Relaxed surfaces of HfPt (Cmcm)

Miller indices refer to the conventional cell with roughly a = 3.4 Å, b = 10.3 Å, c = 4.3 Å. A slab's termination, or an adsorbate's site, needn't be the most stable one. Unless it was free, the lattice is the bulk crystal's, which may come from another functional.

A (111) slab with Pt4 beyond the crystal's formula (Hf14Pt18), relaxed in r2SCAN:
32
Lattice="6.9123 0 0 0.0337 8.4048 0 0 0 23.5152" pbc="T T F"
Pt 0.974 7.434 7.497
Pt 4.601 2.982 7.701
Hf 3.06 0.609 7.788
Pt 0.072 4.969 8.17
Hf 6.566 1.317 8.305
Pt 1.857 2.982 8.263
Hf 2.904 5.531 8.326
Pt 5.101 7.306 8.264
Hf 0.55 7.014 10.117
Pt 1.904 1.028 10.245
Hf 4.005 2.789 10.204
Pt 5.173 5.261 10.153
Hf 0.465 3.636 10.572
Hf 3.966 7.747 10.701
Pt 6.074 1.128 10.943
Pt 2.53 5.35 10.981
Pt 6.07 7.128 12.534
Pt 2.492 2.946 12.573
Hf 4.633 4.732 12.814
Hf 1.189 0.438 12.944
Hf 4.561 1.285 13.311
Pt 6.662 3.045 13.271
Hf 1.137 5.464 13.399
Pt 3.427 7.217 13.363
Hf 2 2.757 15.21
Hf 5.696 6.947 15.189
Pt 6.709 1.091 15.252
Pt 3.499 5.172 15.251
Pt 1.616 7.509 15.345
Hf 5.506 3.464 15.727
Pt 3.965 1.092 15.814
Pt 0.714 5.045 16.018

A (111) slab with Pt2 beyond the crystal's formula (Hf16Pt18), relaxed in r2SCAN:
34
Lattice="5.4518 0 0 2.0968 10.6564 0 0 0 27.0356" pbc="T T F"
Pt 2.491 5.277 7.958
Pt 6.035 3.841 9.247
Pt 7.124 9.254 9.365
Hf 3.42 3.428 9.498
Hf 4.371 8.805 9.486
Pt 4.396 6.179 9.891
Pt 3.351 0.774 9.983
Hf 0.672 1.254 9.986
Hf 1.616 6.587 10.023
Hf 5.736 4.04 11.887
Pt 3.001 4.58 11.893
Pt 4.069 9.872 11.901
Hf 6.788 9.388 11.96
Hf 2.996 1.917 12.442
Hf 4.127 7.214 12.4
Pt 5.722 1.401 12.647
Pt 1.377 6.775 12.756
Pt 4.913 5.202 14.28
Pt 6.02 10.576 14.389
Hf 2.163 4.763 14.636
Hf 3.295 10.06 14.594
Pt 2.221 2.105 15.135
Hf 4.954 2.589 15.076
Pt 3.289 7.396 15.142
Hf 6.006 7.937 15.149
Hf 4.674 5.39 17.013
Hf 3.522 0.066 17.05
Pt 0.843 0.546 17.053
Pt 1.894 5.797 17.145
Hf 1.92 3.172 17.55
Hf 2.871 8.549 17.538
Pt 4.618 2.723 17.67
Pt 5.708 8.136 17.789
Pt 3.8 6.7 19.078

A (111) slab with Pt4 beyond the crystal's formula (Hf10Pt14), relaxed in r2SCAN:
24
Lattice="5.4304 0 0 -1.0525 5.3492 0 0 0 28.6529" pbc="T T F"
Pt 1.923 1.144 8.129
Pt 1.648 3.766 8.093
Pt 4.41 3.301 8.184
Hf 4.44 0.414 8.357
Hf 0.484 4.867 10.214
Pt 0.355 2.061 10.324
Hf 3.013 2.677 10.384
Pt 3.022 5.346 11.033
Pt -0.596 3.723 12.549
Hf 0.376 1.121 12.909
Pt 2.998 1.66 13.246
Hf 1.982 4.223 13.362
Hf 4.669 3.497 15.29
Pt 4.705 0.71 15.407
Hf 1.897 1.249 15.744
Pt 1.816 3.997 16.104
Pt 3.628 2.373 17.62
Pt 1.918 0.31 18.329
Hf 3.638 5.043 18.269
Hf 0.736 2.853 18.439
Hf 3.263 1.957 20.296
Pt 0.35 1.226 20.524
Pt 2.24 4.419 20.469
Pt -0.428 3.953 20.56

A (111) slab with Pt2 beyond the crystal's formula (Hf10Pt12), relaxed in r2SCAN:
22
Lattice="5.4304 0 0 -1.0525 5.3492 0 0 0 29.6045" pbc="T T F"
Pt -0.21 1.449 7.967
Pt 0.505 5.199 9.271
Hf 1.421 2.703 9.513
Pt 4.009 3.155 9.9
Hf 4.093 0.332 10.018
Pt 0.397 2.137 11.912
Hf 0.325 4.916 11.924
Hf 3.034 2.689 12.426
Pt 3.957 0.106 12.728
Pt -0.7 3.958 14.4
Hf 0.392 1.379 14.564
Hf 1.881 4.411 15.04
Pt 2.973 1.832 15.204
Pt 4.799 0.335 16.877
Hf 4.669 3.101 17.179
Hf 1.948 0.874 17.681
Pt 1.875 3.653 17.692
Hf 4.663 0.108 19.587
Pt 3.694 2.635 19.704
Hf 0.852 3.086 20.092
Pt 1.768 0.591 20.333
Pt 2.483 4.34 21.637

A (111) slab with Pt2 beyond the crystal's formula (Hf18Pt20), relaxed in r2SCAN:
38
Lattice="5.4304 0 0 -2.1051 10.6985 0 0 0 26.084" pbc="T T F"
Pt 0.428 5.412 7.524
Pt -0.48 10.561 7.64
Hf 0.374 8.033 7.805
Hf 4.166 0.508 8.292
Hf 3.037 5.884 8.29
Pt 2.938 8.594 8.31
Pt 4.199 3.339 8.371
Pt 0.421 2.047 10.143
Hf 0.328 4.846 10.142
Pt -0.675 7.451 10.171
Hf -0.69 10.224 10.181
Hf 2.996 2.637 10.68
Hf 1.939 7.959 10.768
Pt 3.991 0.036 10.894
Pt 2.92 5.395 10.903
Pt -0.702 3.959 12.629
Pt -1.75 9.307 12.631
Hf 0.371 1.391 12.766
Hf -0.67 6.694 12.787
Hf 1.902 4.399 13.318
Hf 0.837 9.794 13.297
Pt 2.974 1.831 13.455
Pt 1.918 7.182 13.453
Pt 4.783 0.394 15.181
Pt 3.712 5.754 15.19
Hf 3.659 8.529 15.316
Hf 4.707 3.152 15.404
Hf 1.945 0.944 15.942
Pt 1.851 3.743 15.942
Hf 0.858 6.264 15.903
Pt 0.843 9.038 15.913
Pt 3.504 2.45 17.713
Hf 3.537 5.282 17.792
Pt 2.66 7.894 17.774
Hf 2.561 10.604 17.794
Hf -0.206 8.456 18.279
Pt 0.648 5.927 18.444
Pt 1.845 0.378 18.561
